Relaxed surfaces of MgO (P63/mmc)

Miller indices refer to the conventional cell with roughly a = 3.0 Å, c = 19.8 Å. A slab's termination, or an adsorbate's site, needn't be the most stable one. Unless it was free, the lattice is the bulk crystal's, which may come from another functional.

A (10-10) slab (32 Mg and 32 O atoms), relaxed in r2SCAN with the first 40 atoms held:
64
Lattice="2.9608 0 0 0 19.7483 0 0 0 28.85" pbc="T T F"
O 1.48 1.215 11.434
O 1.48 8.659 11.434
Mg 1.48 12.305 11.434
Mg 1.48 17.318 11.434
Mg 0 2.431 12.288
Mg 0 7.443 12.288
O 0 11.089 12.288
Mg 0 14.811 12.288
O 0 18.533 12.288
Mg 1.48 0 13.143
O 1.48 3.643 13.143
O 1.48 6.232 13.143
Mg 1.48 9.874 13.143
O 1.48 13.517 13.143
O 1.48 16.106 13.143
O 0 1.215 13.998
Mg 0 4.937 13.998
O 0 8.659 13.998
Mg 0 12.305 13.998
Mg 0 17.318 13.998
Mg 1.48 2.431 14.852
Mg 1.48 7.443 14.852
O 1.48 11.089 14.852
Mg 1.48 14.811 14.852
O 1.48 18.533 14.852
Mg 0 0 15.707
O 0 3.643 15.707
O 0 6.232 15.707
Mg 0 9.874 15.707
O 0 13.517 15.707
O 0 16.106 15.707
O 1.48 1.215 16.562
Mg 1.48 4.937 16.562
O 1.48 8.659 16.562
Mg 1.48 12.305 16.562
Mg 1.48 17.318 16.562
Mg 0 2.431 17.416
Mg 0 7.443 17.416
O 0 11.089 17.416
O 0 18.533 17.416
Mg 0 14.811 7.508
O 1.48 13.502 8.004
O 1.48 16.12 8.004
Mg 0 12.257 8.914
Mg 0 17.365 8.914
O 1.48 11.078 9.687
O 1.48 18.544 9.687
Mg 1.48 14.811 9.839
Mg 0 0.018 10.633
Mg 0 9.856 10.633
O 0 13.524 10.553
O 0 16.098 10.553
Mg 1.48 9.892 18.217
Mg 1.48 19.73 18.217
O 1.48 3.65 18.297
O 1.48 6.224 18.297
Mg 0 4.937 19.011
O 0 1.204 19.163
O 0 8.67 19.163
Mg 1.48 2.383 19.936
Mg 1.48 7.491 19.936
O 0 3.628 20.846
O 0 6.246 20.846
Mg 1.48 4.937 21.342

A (10-11) slab (40 Mg and 40 O atoms), relaxed in r2SCAN with the first 53 atoms held:
80
Lattice="2.9608 0 0 1.4804 19.9141 0 0 0 31.529" pbc="T T F"
Mg 2.961 9.132 11.443
O 1.48 17.829 11.71
O 2.961 12.744 11.912
O 1.48 7.816 12.134
Mg 2.961 1.53 12.18
O 2.961 15.311 12.246
Mg 1.48 11.432 12.604
Mg 2.961 18.924 12.715
Mg 2.961 6.501 12.825
O 1.48 2.622 13.184
Mg 1.48 16.403 13.249
O 2.961 10.117 13.295
O 1.48 5.189 13.517
O 2.961 0.105 13.719
Mg 2.961 13.808 13.774
Mg 1.48 8.801 13.986
Mg 2.961 3.795 14.198
O 2.961 17.498 14.253
O 1.48 12.414 14.455
Mg 1.48 1.2 14.723
O 2.961 7.486 14.677
O 1.48 14.981 14.788
Mg 2.961 11.102 15.147
Mg 1.48 18.593 15.257
Mg 1.48 6.171 15.368
O 2.961 2.292 15.726
O 1.48 9.787 15.838
Mg 2.961 16.073 15.792
O 2.961 4.859 16.06
Mg 1.48 13.477 16.317
O 2.961 19.689 16.261
Mg 2.961 8.471 16.529
Mg 1.48 3.465 16.741
O 1.48 17.168 16.796
O 2.961 12.084 16.998
O 1.48 7.156 17.22
Mg 2.961 0.87 17.266
O 2.961 14.651 17.331
Mg 1.48 10.772 17.689
Mg 2.961 18.263 17.8
Mg 2.961 5.841 17.911
O 1.48 1.961 18.269
Mg 1.48 15.743 18.335
O 2.961 9.456 18.38
O 1.48 4.529 18.602
O 1.48 19.358 18.804
Mg 2.961 13.147 18.86
Mg 1.48 8.141 19.072
Mg 2.961 3.135 19.283
O 2.961 16.838 19.339
O 1.48 11.753 19.541
Mg 1.48 0.54 19.808
O 2.961 6.826 19.763
O 2.961 15.879 7.437
Mg 1.48 16.987 8.212
Mg 2.961 14.426 8.737
O 2.961 18.168 9.176
O 1.48 13.037 9.356
O 1.48 15.612 9.816
Mg 2.961 11.76 10.061
Mg 1.48 19.238 10.171
O 1.48 10.427 10.738
Mg 2.961 16.737 10.703
O 1.48 0.447 11.16
Mg 1.48 14.138 11.222
Mg 2.961 10.429 20.199
Mg 1.48 17.931 20.302
Mg 1.48 5.532 20.413
O 2.961 1.641 20.829
O 1.48 9.144 20.957
O 2.961 4.204 21.141
O 2.961 19.013 21.377
Mg 2.961 7.826 21.586
Mg 1.48 2.83 21.716
Mg 2.961 0.18 22.305
O 1.48 6.516 22.329
Mg 2.961 5.224 22.937
O 1.48 1.291 23.349
O 1.48 3.885 23.665
Mg 2.961 2.517 24.044

A (20-21) slab (64 Mg and 64 O atoms), relaxed in r2SCAN with the first 81 atoms held:
128
Lattice="2.9608 0 0 1.4804 39.5798 0 0 0 29.4592" pbc="T T F"
Mg 2.961 1.983 11.475
Mg 2.961 29.228 11.531
Mg 1.48 16.894 11.587
Mg 2.961 6.985 11.8
O 1.48 20.532 11.823
O 2.961 32.863 11.767
O 2.961 35.447 11.935
O 2.961 10.623 12.036
Mg 2.961 39.081 12.171
Mg 2.961 14.337 12.277
O 1.48 27.96 12.305
O 1.48 3.137 12.407
O 2.961 18.051 12.519
Mg 1.48 31.598 12.542
O 1.48 5.72 12.575
Mg 1.48 9.355 12.811
Mg 2.961 21.689 12.755
Mg 1.48 36.6 12.866
O 1.48 12.99 13.047
O 2.961 0.659 13.102
Mg 2.961 26.692 13.08
O 1.48 15.574 13.214
Mg 2.961 4.373 13.344
O 2.961 30.33 13.316
Mg 1.48 19.208 13.45
O 2.961 8.087 13.585
Mg 2.961 34.044 13.557
O 1.48 22.843 13.686
Mg 2.961 11.725 13.821
O 2.961 37.758 13.798
O 1.48 25.427 13.854
Mg 1.48 1.817 14.034
Mg 2.961 16.728 14.146
Mg 1.48 29.062 14.09
O 1.48 32.697 14.326
Mg 1.48 6.819 14.359
O 2.961 20.366 14.382
O 1.48 35.28 14.494
O 1.48 10.457 14.595
Mg 2.961 24.08 14.623
Mg 1.48 38.915 14.73
Mg 1.48 14.171 14.836
O 2.961 27.794 14.864
O 2.961 2.97 14.966
O 2.961 5.554 15.133
O 1.48 17.885 15.077
Mg 2.961 31.432 15.1
Mg 1.48 21.523 15.314
Mg 2.961 9.189 15.369
Mg 2.961 36.434 15.425
O 2.961 12.824 15.605
Mg 1.48 26.526 15.638
O 1.48 0.493 15.661
O 2.961 15.407 15.773
Mg 1.48 4.207 15.902
O 1.48 30.164 15.874
Mg 2.961 19.042 16.009
O 1.48 7.921 16.143
Mg 1.48 33.878 16.116
O 2.961 22.677 16.245
Mg 1.48 11.559 16.38
O 2.961 25.261 16.413
O 1.48 37.592 16.357
Mg 2.961 1.65 16.593
Mg 2.961 28.896 16.649
Mg 1.48 16.561 16.704
Mg 2.961 6.653 16.918
O 1.48 20.2 16.941
O 2.961 32.531 16.885
O 2.961 35.114 17.052
O 2.961 10.291 17.154
Mg 1.48 23.914 17.182
Mg 2.961 38.749 17.288
O 1.48 27.628 17.423
O 1.48 2.804 17.524
O 2.961 17.719 17.636
O 1.48 5.388 17.692
Mg 1.48 31.266 17.659
Mg 1.48 9.023 17.928
Mg 2.961 21.357 17.872
Mg 1.48 36.268 17.984
Mg 2.961 14.662 7.515
O 1.48 13.325 7.946
O 1.48 15.935 8.085
Mg 2.961 12.019 8.768
Mg 2.961 34.36 8.788
Mg 2.961 17.107 9.074
O 1.48 32.999 9.201
O 1.48 35.599 9.382
O 1.48 10.787 9.451
Mg 1.48 14.484 9.843
O 1.48 18.232 9.929
Mg 2.961 31.74 10.02
Mg 2.961 9.504 10.277
Mg 2.961 36.844 10.368
O 2.961 13.158 10.489
O 2.961 15.732 10.629
O 1.48 0.96 10.716
O 1.48 30.481 10.713
Mg 2.961 19.389 10.944
O 1.48 8.262 10.984
Mg 1.48 34.24 11.116
Mg 1.48 11.869 11.306
O 1.48 37.825 11.283
Mg 2.961 26.385 18.149
Mg 2.961 4.075 18.328
O 2.961 0.347 18.394
Mg 1.48 18.863 18.514
O 2.961 29.986 18.494
O 2.961 7.777 18.749
O 1.48 22.515 18.832
O 1.48 25.088 18.97
O 2.961 37.427 18.978
Mg 1.48 1.598 19.183
Mg 1.48 28.746 19.18
Mg 1.48 6.585 19.458
O 2.961 20.014 19.531
Mg 2.961 23.768 19.614
Mg 1.48 38.418 19.798
O 2.961 2.787 20.049
O 2.961 27.458 20.014
O 2.961 5.359 20.316
Mg 1.48 21.14 20.385
Mg 1.48 4.044 20.707
Mg 1.48 26.228 20.688
O 2.961 22.306 21.379
O 2.961 24.918 21.515
Mg 1.48 23.582 21.941
